Relaxed structures from a DFT study of Hacac adsorbed on Si-terminated PtSi(011) (axes b < a < c)

They can include metastable forms and reference structures, such as a clean host or a free molecule. Learned potentials proposed many of the starting structures, and made any amorphous part.

A slab (C5H8O2Pt48Si48), relaxed in rev-vdW-DF2 with the first 48 atoms held:
111
Lattice="13.2958 0 0 -5.9615 11.8844 0 0 0 25" pbc="T T F"
Si 6.135 1.099 6
Si 12.101 1.52 6
Si 1.321 4.07 6
Si 7.286 4.491 6
Si -3.494 7.041 6
Si 2.472 7.462 6
Si 4.988 10.012 6
Si -2.342 10.433 6
Pt 3.877 0.831 6.859
Pt 8.06 2.352 6.859
Pt -0.938 3.802 6.859
Pt 3.245 5.323 6.859
Pt 7.544 6.773 6.859
Pt -1.569 8.294 6.859
Pt 2.729 9.744 6.859
Pt 6.912 11.265 6.859
Pt 10.164 0.376 7.21
Pt 1.167 1.826 7.21
Pt 5.35 3.347 7.21
Pt 9.648 4.797 7.21
Pt 0.535 6.318 7.21
Pt 4.834 7.768 7.21
Pt -4.279 9.289 7.21
Pt 0.019 10.739 7.21
Si 7.906 0.108 8.069
Si 10.422 2.658 8.069
Si 3.091 3.079 8.069
Si 5.607 5.629 8.069
Si -1.723 6.051 8.069
Si 0.793 8.601 8.069
Si 6.758 9.022 8.069
Si -4.021 11.572 8.069
Si 4.608 0.151 9.099
Si 7.124 2.701 9.099
Si -0.206 3.122 9.099
Si 2.31 5.672 9.099
Si 8.275 6.093 9.099
Si -2.505 8.643 9.099
Si 3.461 9.065 9.099
Si 5.977 11.615 9.099
Pt 0.567 0.984 9.958
Pt 4.866 2.433 9.958
Pt 9.049 3.955 9.958
Pt 0.051 5.405 9.958
Pt 4.234 6.926 9.958
Pt 8.533 8.376 9.958
Pt -0.58 9.897 9.958
Pt 3.719 11.347 9.958
Pt 6.946 0.47 10.274
Pt 11.175 1.969 10.268
Pt 2.135 3.442 10.262
Pt 6.361 4.941 10.267
Pt -2.688 6.41 10.261
Pt 1.561 7.908 10.258
Pt 5.804 9.383 10.266
Pt -3.273 10.884 10.259
Si -0.694 7.597 11.043
Si 2.842 1.301 11.125
Si 8.942 1.639 11.124
Si -1.974 4.268 11.117
Si 4.128 4.607 11.125
Si 6.51 7.241 11.124
Si 1.712 10.219 11.114
Si 7.791 10.553 11.117
Si -0.428 1.221 12.288
Si 5.534 1.634 12.295
Si 8.049 4.183 12.296
Si 0.721 4.599 12.299
Si 3.232 7.166 12.281
Si 9.181 7.569 12.28
Si -1.597 10.15 12.281
Si 4.392 10.564 12.284
Pt 10.548 0.984 13.048
Pt 5.721 3.951 13.043
Pt 0.885 6.922 12.99
Pt 5.206 8.367 13.045
Pt -3.913 9.885 13.031
Pt 1.546 2.426 13.06
Pt 10.031 5.378 13.087
Pt -1.8 7.843 13.114
Pt 0.383 11.307 13.092
Pt 3.573 0.427 13.211
Pt 7.827 1.876 13.205
Pt -1.234 3.404 13.206
Pt 3.02 4.878 13.205
Pt 7.247 6.362 13.205
Pt 2.442 9.351 13.206
Pt 6.688 10.808 13.201
Si 9.768 3.13 14.149
Si -0.997 5.727 14.136
Si 0.173 9.027 14.075
Si 1.29 0.155 14.171
Si 3.819 2.723 14.168
Si 4.965 6.116 14.167
Si 7.479 8.655 14.174
Si 2.686 11.624 14.165
O -0.015 8.898 15.742
H -2.334 10.239 15.938
H 0.998 7.005 16.016
C -0.662 5.948 16.083
O 0.733 6.113 16.314
C -1.211 8.458 16.312
C -1.5 7.144 16.442
H -0.471 3.847 16.561
H -2.144 4.464 16.663
C -2.076 9.576 16.782
C -1.089 4.707 16.856
H -2.479 6.916 16.873
H -3.003 9.204 17.235
H -1.532 10.189 17.518
H -0.957 4.885 17.935

A slab (C5H8O2Pt48Si48), relaxed in rev-vdW-DF2 with the first 48 atoms held:
111
Lattice="13.2958 0 0 -5.9615 11.8844 0 0 0 25" pbc="T T F"
Si 6.135 1.099 6
Si 12.101 1.52 6
Si 1.321 4.07 6
Si 7.286 4.491 6
Si -3.494 7.041 6
Si 2.472 7.462 6
Si 4.988 10.012 6
Si -2.342 10.433 6
Pt 3.877 0.831 6.859
Pt 8.06 2.352 6.859
Pt -0.938 3.802 6.859
Pt 3.245 5.323 6.859
Pt 7.544 6.773 6.859
Pt -1.569 8.294 6.859
Pt 2.729 9.744 6.859
Pt 6.912 11.265 6.859
Pt 10.164 0.376 7.21
Pt 1.167 1.826 7.21
Pt 5.35 3.347 7.21
Pt 9.648 4.797 7.21
Pt 0.535 6.318 7.21
Pt 4.834 7.768 7.21
Pt -4.279 9.289 7.21
Pt 0.019 10.739 7.21
Si 7.906 0.108 8.069
Si 10.422 2.658 8.069
Si 3.091 3.079 8.069
Si 5.607 5.629 8.069
Si -1.723 6.051 8.069
Si 0.793 8.601 8.069
Si 6.758 9.022 8.069
Si -4.021 11.572 8.069
Si 4.608 0.151 9.099
Si 7.124 2.701 9.099
Si -0.206 3.122 9.099
Si 2.31 5.672 9.099
Si 8.275 6.093 9.099
Si -2.505 8.643 9.099
Si 3.461 9.065 9.099
Si 5.977 11.615 9.099
Pt 0.567 0.984 9.958
Pt 4.866 2.433 9.958
Pt 9.049 3.955 9.958
Pt 0.051 5.405 9.958
Pt 4.234 6.926 9.958
Pt 8.533 8.376 9.958
Pt -0.58 9.897 9.958
Pt 3.719 11.347 9.958
Pt 6.95 0.471 10.263
Pt 11.169 1.952 10.254
Pt 2.143 3.442 10.263
Pt 6.36 4.938 10.263
Pt -2.689 6.427 10.26
Pt 1.546 7.909 10.271
Pt 5.806 9.388 10.266
Pt -3.27 10.88 10.266
Si -1.952 4.27 11.039
Si 2.847 1.298 11.117
Si 8.935 1.633 11.108
Si 4.128 4.611 11.129
Si 6.508 7.243 11.123
Si -0.689 7.594 11.12
Si 1.699 10.214 11.125
Si 7.796 10.55 11.127
Si -0.434 1.203 12.28
Si 5.528 1.654 12.29
Si 8.024 4.205 12.291
Si 0.734 4.624 12.281
Si 3.23 7.168 12.294
Si 9.206 7.588 12.284
Si -1.577 10.147 12.286
Si 4.378 10.556 12.297
Pt 1.539 2.436 13.044
Pt 10.032 5.379 13.007
Pt 5.215 8.373 13.045
Pt -3.904 9.891 13.044
Pt 0.399 11.359 13.043
Pt 10.514 0.981 13.082
Pt -1.235 3.397 13.096
Pt 5.718 3.957 13.062
Pt 0.896 6.913 13.073
Pt 3.574 0.426 13.198
Pt 7.85 1.916 13.207
Pt 3.023 4.877 13.218
Pt 7.25 6.379 13.208
Pt -1.786 7.86 13.215
Pt 2.419 9.329 13.209
Pt 6.685 10.819 13.21
Si 9.827 3.158 14.092
Si -1.044 5.694 14.108
Si 1.295 0.176 14.168
Si 3.801 2.711 14.176
Si 4.964 6.125 14.176
Si 7.491 8.669 14.172
Si 0.14 9.1 14.163
Si 2.663 11.621 14.151
O 9.753 3.356 15.741
H 0.245 3.551 15.674
O -0.674 3.681 15.987
C -0.958 5.093 15.992
H 7.76 5.073 16.182
C 9.827 4.576 16.391
H 1.088 5.719 16.376
C -2.346 5.321 16.501
C 0.081 5.862 16.799
H -0.134 6.942 16.791
C 8.514 4.968 16.983
H -2.477 6.27 17.026
H 8.581 5.915 17.532
H 8.154 4.178 17.661
H 0.077 5.508 17.842

A slab (C5H8O2Pt48Si48), relaxed in rev-vdW-DF2 with the first 48 atoms held:
111
Lattice="13.2958 0 0 -5.9615 11.8844 0 0 0 25" pbc="T T F"
Si 6.135 1.099 6
Si 12.101 1.52 6
Si 1.321 4.07 6
Si 7.286 4.491 6
Si -3.494 7.041 6
Si 2.472 7.462 6
Si 4.988 10.012 6
Si -2.342 10.433 6
Pt 3.877 0.831 6.859
Pt 8.06 2.352 6.859
Pt -0.938 3.802 6.859
Pt 3.245 5.323 6.859
Pt 7.544 6.773 6.859
Pt -1.569 8.294 6.859
Pt 2.729 9.744 6.859
Pt 6.912 11.265 6.859
Pt 10.164 0.376 7.21
Pt 1.167 1.826 7.21
Pt 5.35 3.347 7.21
Pt 9.648 4.797 7.21
Pt 0.535 6.318 7.21
Pt 4.834 7.768 7.21
Pt -4.279 9.289 7.21
Pt 0.019 10.739 7.21
Si 7.906 0.108 8.069
Si 10.422 2.658 8.069
Si 3.091 3.079 8.069
Si 5.607 5.629 8.069
Si -1.723 6.051 8.069
Si 0.793 8.601 8.069
Si 6.758 9.022 8.069
Si -4.021 11.572 8.069
Si 4.608 0.151 9.099
Si 7.124 2.701 9.099
Si -0.206 3.122 9.099
Si 2.31 5.672 9.099
Si 8.275 6.093 9.099
Si -2.505 8.643 9.099
Si 3.461 9.065 9.099
Si 5.977 11.615 9.099
Pt 0.567 0.984 9.958
Pt 4.866 2.433 9.958
Pt 9.049 3.955 9.958
Pt 0.051 5.405 9.958
Pt 4.234 6.926 9.958
Pt 8.533 8.376 9.958
Pt -0.58 9.897 9.958
Pt 3.719 11.347 9.958
Pt 6.952 0.473 10.266
Pt 11.173 1.967 10.266
Pt 2.137 3.442 10.267
Pt 6.358 4.929 10.266
Pt -2.672 6.413 10.261
Pt 1.545 7.907 10.262
Pt 5.79 9.401 10.253
Pt -3.267 10.879 10.278
Si 6.525 7.249 11.037
Si 2.845 1.301 11.129
Si 8.943 1.635 11.125
Si -1.967 4.268 11.117
Si 4.124 4.603 11.117
Si -0.686 7.582 11.127
Si 1.692 10.213 11.121
Si 7.793 10.563 11.112
Si -0.429 1.226 12.288
Si 5.52 1.641 12.299
Si 8.045 4.163 12.278
Si 0.72 4.619 12.291
Si 3.207 7.168 12.292
Si 9.215 7.584 12.281
Si -1.59 10.135 12.294
Si 4.387 10.555 12.283
Pt 10.539 0.974 13.042
Pt 10.022 5.391 13.034
Pt 5.216 8.342 12.988
Pt 0.395 11.34 13.045
Pt 1.544 2.441 13.051
Pt 5.701 3.945 13.102
Pt 7.254 6.351 13.09
Pt 0.903 6.922 13.062
Pt -3.921 9.865 13.09
Pt 3.561 0.409 13.211
Pt 7.83 1.898 13.209
Pt -1.239 3.391 13.197
Pt 3.041 4.886 13.223
Pt -1.791 7.842 13.216
Pt 2.43 9.345 13.204
Pt 6.696 10.815 13.199
Si 5.029 6.132 14.099
Si 7.426 8.634 14.112
Si 1.279 0.165 14.16
Si 3.806 2.701 14.161
Si 9.778 3.134 14.169
Si -1.014 5.676 14.167
Si 0.145 9.094 14.175
Si 2.673 11.634 14.17
O 5.064 6.367 15.752
H 7.619 6.138 16.04
H 9.188 6.977 16.067
H 2.902 7.931 16.051
C 7.474 8.32 16.058
C 8.153 7.009 16.445
C 4.993 7.611 16.369
H -4.211 9.417 16.351
C 6.045 8.447 16.497
O 8.156 9.44 16.651
C 3.625 7.908 16.886
H 5.832 9.403 16.982
H 3.591 8.872 17.408
H 8.169 6.932 17.544
H 3.299 7.109 17.571

A slab (C5H8O2Pt48Si48), relaxed in rev-vdW-DF2 with the first 48 atoms held:
111
Lattice="13.2958 0 0 -5.9615 11.8844 0 0 0 25" pbc="T T F"
Si 6.135 1.099 6
Si 12.101 1.52 6
Si 1.321 4.07 6
Si 7.286 4.491 6
Si -3.494 7.041 6
Si 2.472 7.462 6
Si 4.988 10.012 6
Si -2.342 10.433 6
Pt 3.877 0.831 6.859
Pt 8.06 2.352 6.859
Pt -0.938 3.802 6.859
Pt 3.245 5.323 6.859
Pt 7.544 6.773 6.859
Pt -1.569 8.294 6.859
Pt 2.729 9.744 6.859
Pt 6.912 11.265 6.859
Pt 10.164 0.376 7.21
Pt 1.167 1.826 7.21
Pt 5.35 3.347 7.21
Pt 9.648 4.797 7.21
Pt 0.535 6.318 7.21
Pt 4.834 7.768 7.21
Pt -4.279 9.289 7.21
Pt 0.019 10.739 7.21
Si 7.906 0.108 8.069
Si 10.422 2.658 8.069
Si 3.091 3.079 8.069
Si 5.607 5.629 8.069
Si -1.723 6.051 8.069
Si 0.793 8.601 8.069
Si 6.758 9.022 8.069
Si -4.021 11.572 8.069
Si 4.608 0.151 9.099
Si 7.124 2.701 9.099
Si -0.206 3.122 9.099
Si 2.31 5.672 9.099
Si 8.275 6.093 9.099
Si -2.505 8.643 9.099
Si 3.461 9.065 9.099
Si 5.977 11.615 9.099
Pt 0.567 0.984 9.958
Pt 4.866 2.433 9.958
Pt 9.049 3.955 9.958
Pt 0.051 5.405 9.958
Pt 4.234 6.926 9.958
Pt 8.533 8.376 9.958
Pt -0.58 9.897 9.958
Pt 3.719 11.347 9.958
Pt 6.956 0.471 10.261
Pt 11.172 1.965 10.262
Pt 2.124 3.453 10.259
Pt 6.361 4.936 10.273
Pt -2.676 6.415 10.267
Pt 1.544 7.91 10.265
Pt 5.805 9.387 10.267
Pt -3.271 10.87 10.252
Si 2.865 1.299 11.045
Si 8.941 1.64 11.127
Si -1.974 4.27 11.124
Si 4.127 4.618 11.113
Si 6.514 7.244 11.122
Si -0.687 7.579 11.124
Si 1.697 10.212 11.118
Si 7.789 10.55 11.115
Si -0.464 1.233 12.29
Si 5.544 1.647 12.289
Si 8.038 4.194 12.295
Si 0.722 4.61 12.284
Si 3.236 7.177 12.284
Si 9.188 7.579 12.296
Si -1.581 10.111 12.279
Si 4.379 10.569 12.29
Pt 1.548 2.397 13.014
Pt 10.026 5.397 13.044
Pt 0.909 6.918 13.039
Pt 5.21 8.394 13.042
Pt 0.393 11.339 13.039
Pt 3.588 0.417 13.107
Pt 10.53 0.984 13.064
Pt 5.701 3.933 13.082
Pt -3.928 9.888 13.056
Pt 7.835 1.903 13.214
Pt -1.233 3.405 13.21
Pt 3.024 4.884 13.194
Pt 7.227 6.354 13.203
Pt -1.799 7.841 13.209
Pt 2.424 9.337 13.197
Pt 6.704 10.835 13.227
Si 1.338 0.182 14.086
Si 3.768 2.712 14.124
Si 9.776 3.152 14.174
Si -0.991 5.696 14.166
Si 4.947 6.129 14.153
Si 7.469 8.646 14.155
Si 0.147 9.079 14.173
Si 2.647 11.623 14.172
O 1.451 0.365 15.766
H -3.314 9.814 15.981
C 3.655 2.416 16.073
H 1.686 2.437 16.176
C 2.701 0.042 16.317
C 3.7 0.947 16.392
O 2.416 3.03 16.447
H 5.75 2.801 16.496
H 4.704 4.245 16.575
H 4.641 0.583 16.813
C 4.759 3.17 16.799
C -3.176 10.526 16.815
H -2.208 10.328 17.292
H -3.984 10.336 17.539
H 4.639 3.037 17.887
